Relaxed structures: SrAgGe3

One point defect at a time was put into SrAgGe3: Sr vacancy; Ag vacancy. The perfect cell has 25 atoms. Its lattice was held, and the atoms relaxed.

SrAgGe3 (I4mm), relaxed in r2SCAN (VASP):
{"group": "I4mm", "cell": {"a": 4.566, "c": 10.522}, "sites": [["Ag", "2a", 0, 0, 0.6319], ["Ge", "2a", 0, 0, 0.3869], ["Ge", "4b", 0, 0.5, 0.2566], ["Sr", "2a", 0, 0, 0.0011]]}

A neutral Sr vacancy in SrAgGe3 (I4mm), 25-atom cell, relaxed in r2SCAN (VASP):
{"group": "I4", "cell": {"a": 10.21, "c": 10.522}, "sites": [["Ag", "2a", 0, 0, 0.372], ["Ag", "8c", 0.1031, 0.3019, 0.8668], ["Ge", "2a", 0, 0, 0.6159], ["Ge", "4b", 0, 0.5, 0.2428], ["Ge", "8c", 0.0967, 0.8028, 0.2401], ["Ge", "8c", 0.099, 0.7993, 0.7484], ["Ge", "8c", 0.1018, 0.2969, 0.1107], ["Sr", "8c", 0.1015, 0.3009, 0.4995]]}

A neutral Sr vacancy in SrAgGe3 (I4mm), 25-atom cell, relaxed in PBEsol (GPAW):
{"group": "I4", "cell": {"a": 10.131, "c": 10.439}, "sites": [["Ag", "2a", 0, 0, 0.3721], ["Ag", "8c", 0.1033, 0.3026, 0.8665], ["Ge", "2a", 0, 0, 0.6151], ["Ge", "4b", 0, 0.5, 0.2427], ["Ge", "8c", 0.0967, 0.8028, 0.2404], ["Ge", "8c", 0.0992, 0.7989, 0.7492], ["Ge", "8c", 0.102, 0.2972, 0.1091], ["Sr", "8c", 0.101, 0.3005, 0.5005]]}

A neutral Ag vacancy in SrAgGe3 (I4mm), 25-atom cell, relaxed in r2SCAN (VASP):
{"group": "I4", "cell": {"a": 10.21, "c": 10.522}, "sites": [["Ag", "8c", 0.1083, 0.3036, 0.6639], ["Ge", "2a", 0, 0, 0.4067], ["Ge", "4b", 0, 0.5, 0.0413], ["Ge", "8c", 0.0873, 0.8233, 0.0531], ["Ge", "8c", 0.0977, 0.797, 0.5426], ["Ge", "8c", 0.0982, 0.2977, 0.9121], ["Sr", "2a", 0, 0, 0.7859], ["Sr", "8c", 0.1039, 0.2999, 0.3009]]}

A neutral Ag vacancy in SrAgGe3 (I4mm), 25-atom cell, relaxed in PBEsol (GPAW):
{"group": "I4", "cell": {"a": 10.131, "c": 10.439}, "sites": [["Ag", "8c", 0.1073, 0.3026, 0.6641], ["Ge", "2a", 0, 0, 0.3972], ["Ge", "4b", 0, 0.5, 0.042], ["Ge", "8c", 0.0881, 0.8221, 0.0555], ["Ge", "8c", 0.0973, 0.7994, 0.5412], ["Ge", "8c", 0.0985, 0.297, 0.9116], ["Sr", "2a", 0, 0, 0.7888], ["Sr", "8c", 0.1042, 0.3022, 0.3017]]}
